Relaxed structures from a DFT study of an interstitial O2 molecule in amorphous In-Ga-Zn oxide (In:Ga:Zn = 1:2:1)

They can include metastable forms and reference structures, such as a clean host or a free molecule. Learned potentials proposed many of the starting structures, and made any amorphous part.

A periodic cell (Ga36In18O101Zn18, charge -2), relaxed in HSE06:
173
Lattice="12.9293 0 0 0 12.9293 0 0 0 12.9293" pbc="T T T"
O 7.966 0.818 -0.001
Zn 5.059 2.208 0.04
O 11.583 5.88 0.067
O 7.132 8.39 0.132
O 9.342 11.005 0.05
O 6.351 11.293 0.306
In 5.641 5.397 0.376
Zn 12.602 7.56 0.373
Ga 4.841 12.401 0.457
In 9.571 5.823 0.612
O 4.475 7.418 0.625
Ga 2.411 10.814 0.582
O 1.02 3.913 0.757
Ga 8.029 12.046 0.756
O 11.446 9.064 0.902
In 5.4 9.376 0.862
O 0.711 0.565 1.054
O 3.733 4.688 1.065
Ga 12.076 1.509 1.266
O 10.353 1.01 1.41
O 9.327 7.793 1.394
O 5.138 0.939 1.524
In 2.748 6.647 1.477
O 1.07 7.703 1.634
O 4.042 10.914 1.564
O 1.289 10.816 2.039
O 6.085 4.944 2.406
O 7.555 2.346 2.477
O 9.186 4.97 2.492
Ga 10.571 8.805 2.539
Ga 0.94 3.61 2.62
Zn 7.848 8.211 2.565
Ga 0.829 12.501 2.579
O 7.849 12.516 2.582
O 6.051 8.774 2.712
O 12.43 2.459 2.802
Zn 0.622 9.147 2.778
Zn 9.161 1.317 2.851
Ga 7.62 4.1 2.963
O 9.042 9.785 2.984
Ga 6.249 1.078 3.056
O 2.53 2.886 3.244
In 4.207 4.29 3.194
Zn 3.677 11.47 3.427
O 3.339 6.189 3.525
O 11.09 7.182 3.487
O 12.23 12.767 3.509
O 0.483 5.061 3.598
O 4.986 2.459 3.832
O 11.836 9.604 3.78
O 2.193 12.838 3.778
Ga 9.723 6.014 3.914
Ga 8.358 11.198 3.854
O 4.769 0.006 4.072
Ga 3.368 1.413 4.114
O 8.378 7.198 4.231
Ga 5.663 9.354 4.385
Ga 11.875 1.55 4.469
O 10.045 1.734 4.537
O 0.994 8.157 4.507
O 3.894 9.87 4.478
O 6.736 10.805 4.692
O 7.656 4.137 4.813
O 7.078 1.048 4.853
Ga 12.043 7.921 4.915
Zn 12.065 4.652 5.046
In 1.67 6.108 4.968
In 11.677 11.323 4.973
O 9.627 11.869 4.983
Zn 4.684 6.606 5.122
O 10.192 4.924 5.292
O 12.725 2.906 5.448
In 6.086 2.973 5.542
O 4.82 4.693 5.474
O 6.019 7.9 5.45
In 2.362 9.231 5.682
Zn 1.319 12.691 5.736
O 0.858 10.771 5.754
In 5.953 12.434 5.827
O 2.554 1.441 5.92
O 12.654 6.347 5.939
Ga 7.798 7.525 5.904
O 12.34 0.412 5.988
In 8.867 0.742 5.961
O 2.084 4.437 6.237
O 3.093 7.216 6.199
Ga 1.31 2.83 6.44
Ga 8.724 4.349 6.357
O 10.982 8.33 6.373
O 5.051 1.615 6.926
O 8.095 6.044 6.983
O 8.12 8.986 7.001
O 4.354 11.879 6.983
O 7.662 12.325 7.012
O 7.479 2.87 7.142
Zn 3.695 4.904 7.078
O 11.452 11.23 7.106
Ga 3.546 0.545 7.43
Ga 11.434 0.118 7.602
O 9.955 1.204 7.732
In 10.074 9.723 7.678
O 1.769 12.518 7.729
In 12.166 7.125 7.829
O 2.353 9.366 7.751
In 0.607 10.643 7.978
O 9.578 4.208 8.058
O 4.926 8.578 8.053
O 1.008 2.486 8.222
Ga 3.218 7.605 8.194
Ga 6.197 2.173 8.313
Ga 6.736 8.796 8.302
Zn 4.339 10.423 8.27
O 1.191 6.79 8.504
O 4.046 5.927 8.581
O 11.972 9.109 8.649
Ga 8.831 5.958 8.721
Ga 7.674 11.876 8.793
Ga 1.268 0.814 9.049
Ga 9.768 2.64 8.989
O 9.415 11.139 9.043
O 12.43 0.016 9.102
O 6.604 0.608 9.135
O 10.587 6.56 9.145
O 6.463 10.464 9.064
O 3.237 1.104 9.243
O 5.201 3.355 9.305
O 7.747 7.609 9.266
Zn 0.229 3.567 9.646
Zn 5.526 5.242 9.652
O 11.416 2.566 9.797
O 3.524 11.049 9.887
O 7.689 5.167 10.038
Zn 3.488 2.894 10.131
O 0.79 10.406 10.115
O 2.952 8.003 10.213
O 8.519 2.429 10.449
In 1.429 6.286 10.46
Ga 12.259 9.353 10.465
O 2.043 4.136 10.58
Zn 3.841 12.72 10.622
Ga 11.984 1.048 10.713
O 12.507 5.083 10.676
Ga 2.473 9.801 10.657
O 7.822 11.878 10.795
O 0.909 1.141 10.864
Ga 11.228 6.452 10.973
Ga 9.666 11.448 11.044
In 7.104 0.908 11.084
Zn 6.476 10.409 11.123
In 7.559 7.104 11.244
O 12.665 7.712 11.211
O 10.689 9.877 11.194
O 10.491 0.176 11.285
O 5.423 6.369 11.264
Ga 7.879 4.038 11.538
O 9.708 7.217 11.727
Ga 4.137 7.661 11.658
O 4.94 9.364 11.709
O 5.197 0.494 11.764
O 7.858 9.11 12.008
O 3.266 2.523 12.226
O 6.212 3.514 12.215
O 2.443 6.149 12.269
O 2.207 9.44 12.421
Zn 1.912 1.108 12.538
In 9.735 1.831 12.505
O 11.881 2.265 12.492
O 9.466 3.887 12.49
Ga 2.477 4.217 12.542
Zn 12.328 4.168 12.525
O 3.01 12.362 12.635
O 7.617 5.67 12.761
Ga 9.831 9.086 12.763
